Relaxed point defects in LuBi3O6 (R-3)

Each is one defect in a periodic cell, named by the atoms that it adds and removes. Nearby atoms may have rearranged, and its site needn't be the most stable one. Unless it was free, the lattice is the bulk crystal's, which may come from another functional.

Na in place of one Bi atom (Bi17Lu6NaO36, charge -2), loosely relaxed in r2SCAN:
60
Lattice="5.1682 -8.9515 0 -5.1682 -8.9515 0 0 0 -10.9509" pbc="T T T"
Lu 5.068 -8.874 -10.893
O -1.333 -13.347 -10.281
O 1.792 -12.411 -10.331
O -0.361 -10.156 -10.288
O 3.174 -8.869 -9.8
O -4.022 -7.614 -9.627
Bi 1 -8.36 -9.508
Bi -2.56 -5.601 -9.479
Bi 1.669 -4.1 -9.544
O 0.534 -1.484 -9.453
Lu 0.014 -11.98 -9.084
Bi 3.622 -10.937 -8.753
Bi -2.763 -9.179 -8.75
O 1.704 -6.129 -8.769
Na -0.972 -15.459 -8.666
O -0.789 -4.376 -8.643
O -1.238 -7.328 -8.533
O 0.741 -13.739 -7.971
O 1.239 -10.532 -7.952
O -1.862 -11.764 -7.93
Lu -0.004 -5.958 -7.323
O 3.894 -10.3 -6.709
O -3.303 -9.206 -6.689
O -0.619 -15.949 -6.443
Bi 0.749 -14.348 -5.955
O 1.1 -4.528 -5.979
Bi -2.42 -11.597 -5.91
Bi 1.597 -10.01 -5.898
O 0.782 -7.535 -5.95
O -1.621 -5.784 -5.76
Lu -0.012 -17.864 -5.531
O -1.007 -13.211 -5.131
O -0.604 -10.372 -5.134
Bi 2.481 -6.431 -5.085
Bi -0.873 -3.643 -5.068
Bi -1.606 -7.871 -5.048
O 1.873 -12.02 -4.926
O 3.304 -8.501 -4.323
O -3.784 -7.654 -4.289
O 0.413 -1.756 -4.284
Lu 0.078 -11.901 -3.671
O 1.838 -6.48 -2.971
O -0.524 -4.178 -3.009
O -1.291 -7.404 -2.947
O 1.013 -10.465 -2.269
O 0.698 -13.511 -2.246
O -1.622 -11.722 -2.208
Bi 2.714 -8.508 -2.243
Bi -3.559 -7.112 -2.216
Bi 0.809 -2.267 -2.247
Lu 0.012 -5.986 -1.812
O -0.676 -16.295 -1.466
Bi -1.581 -13.814 -1.428
Bi 2.468 -12.449 -1.397
O 4.163 -10.367 -1.398
Bi -0.793 -9.625 -1.364
O -3.549 -9.171 -1.424
O -1.856 -5.516 -0.681
O 1.355 -4.63 -0.683
O 0.603 -7.811 -0.63

Na in place of one Bi atom (Bi17Lu6NaO36), loosely relaxed in r2SCAN:
60
Lattice="5.1682 -8.9515 0 -5.1682 -8.9515 0 0 0 -10.9509" pbc="T T T"
Lu 5.051 -8.794 -10.929
O 1.675 -12.798 -10.311
O -0.141 -10.295 -10.323
O -1.378 -13.412 -10.226
O 3.167 -8.747 -9.759
O -3.925 -7.403 -9.735
Bi 1.738 -4.139 -9.563
Bi 1.057 -8.356 -9.536
Bi -2.65 -5.623 -9.448
O 0.551 -1.257 -9.376
Lu 0.024 -12.05 -9.05
O 1.611 -6.122 -8.783
Na -1.022 -15.506 -8.659
Bi 3.608 -10.921 -8.73
Bi -2.77 -9.182 -8.726
O -1.135 -4.386 -8.554
O -1.46 -7.132 -8.543
O 0.934 -13.946 -8.05
O 1.352 -10.668 -7.97
O -1.855 -11.813 -7.945
Lu -0.051 -5.877 -7.269
O 3.956 -10.383 -6.717
O -3.305 -9.161 -6.707
O -0.619 -15.968 -6.454
O 1.122 -4.474 -6.078
O 0.693 -7.509 -5.971
Bi 0.802 -14.462 -5.915
Bi -2.421 -11.684 -5.919
Bi 1.579 -10.01 -5.911
O -1.658 -5.802 -5.701
Lu 5.156 -8.946 -5.533
O -0.997 -13.263 -5.154
O -0.533 -10.443 -5.197
Bi 2.476 -6.443 -5.126
Bi -1.561 -7.887 -5.031
Bi -0.981 -3.608 -4.985
O 1.952 -11.972 -4.909
O 3.262 -8.491 -4.385
O -3.82 -7.581 -4.325
O 0.336 -1.741 -4.217
Lu 0.115 -11.951 -3.684
O 1.871 -6.413 -2.973
O -1.271 -7.424 -2.926
O -0.744 -4.188 -2.881
O 0.895 -13.573 -2.384
O 1.041 -10.487 -2.316
Bi 2.702 -8.52 -2.284
O -1.567 -11.758 -2.203
Bi -3.556 -7.095 -2.245
Bi 0.797 -2.207 -2.197
Lu 0.023 -6.024 -1.793
O -0.689 -16.27 -1.518
Bi -1.619 -13.861 -1.433
Bi 2.523 -12.516 -1.393
O -3.584 -9.188 -1.435
O 4.159 -10.324 -1.316
Bi -0.731 -9.715 -1.347
O 1.425 -4.686 -0.702
O 0.675 -7.841 -0.634
O -1.811 -5.579 -0.499

Na in place of one Bi atom (Bi17Lu6NaO36, charge -1, atomic moments summing to 0.9 μB), loosely relaxed in r2SCAN:
60
Lattice="5.1682 -8.9515 0 -5.1682 -8.9515 0 0 0 -10.9509" pbc="T T T"
Lu 5.052 -8.852 -10.909
O -1.348 -13.353 -10.259
O 1.766 -12.559 -10.311
O -0.246 -10.207 -10.302
O 3.158 -8.815 -9.79
O -3.999 -7.543 -9.641
Bi 1.72 -4.109 -9.56
Bi 1.026 -8.358 -9.516
Bi -2.59 -5.601 -9.457
O 0.537 -1.366 -9.383
Lu 0.024 -11.995 -9.062
O 1.68 -6.105 -8.769
Na -0.979 -15.491 -8.652
Bi 3.616 -10.91 -8.732
Bi -2.777 -9.171 -8.736
O -1.326 -7.235 -8.55
O -0.954 -4.378 -8.586
O 0.845 -13.8 -7.998
O 1.283 -10.562 -7.956
O -1.845 -11.8 -7.925
Lu -0.017 -5.925 -7.29
O 3.909 -10.319 -6.701
O -3.298 -9.181 -6.688
O -0.62 -15.948 -6.432
O 0.771 -7.537 -5.984
O 1.08 -4.492 -6.011
Bi 0.786 -14.373 -5.936
Bi -2.413 -11.626 -5.905
Bi 1.582 -10.016 -5.892
O -1.634 -5.799 -5.732
Lu -0.009 -17.868 -5.526
O -0.589 -10.398 -5.157
O -1.004 -13.234 -5.139
Bi 2.5 -6.447 -5.109
O 1.871 -12.042 -4.951
Bi -1.595 -7.88 -5.027
Bi -0.897 -3.628 -5.037
O 3.293 -8.483 -4.344
O -3.785 -7.636 -4.287
O 0.378 -1.746 -4.253
Lu 0.086 -11.92 -3.675
O 1.866 -6.461 -2.968
O -0.58 -4.181 -2.963
O -1.28 -7.414 -2.924
O 0.764 -13.527 -2.282
O 1.02 -10.464 -2.3
Bi 2.708 -8.497 -2.257
O -1.604 -11.735 -2.205
Bi -3.555 -7.118 -2.212
Bi 0.809 -2.257 -2.227
Lu 0.028 -5.999 -1.808
O -0.677 -16.288 -1.48
Bi -1.579 -13.829 -1.433
Bi 2.495 -12.479 -1.391
Bi -0.765 -9.652 -1.357
O -3.565 -9.18 -1.413
O 4.172 -10.374 -1.338
O 1.4 -4.662 -0.69
O 0.64 -7.824 -0.632
O -1.823 -5.513 -0.611
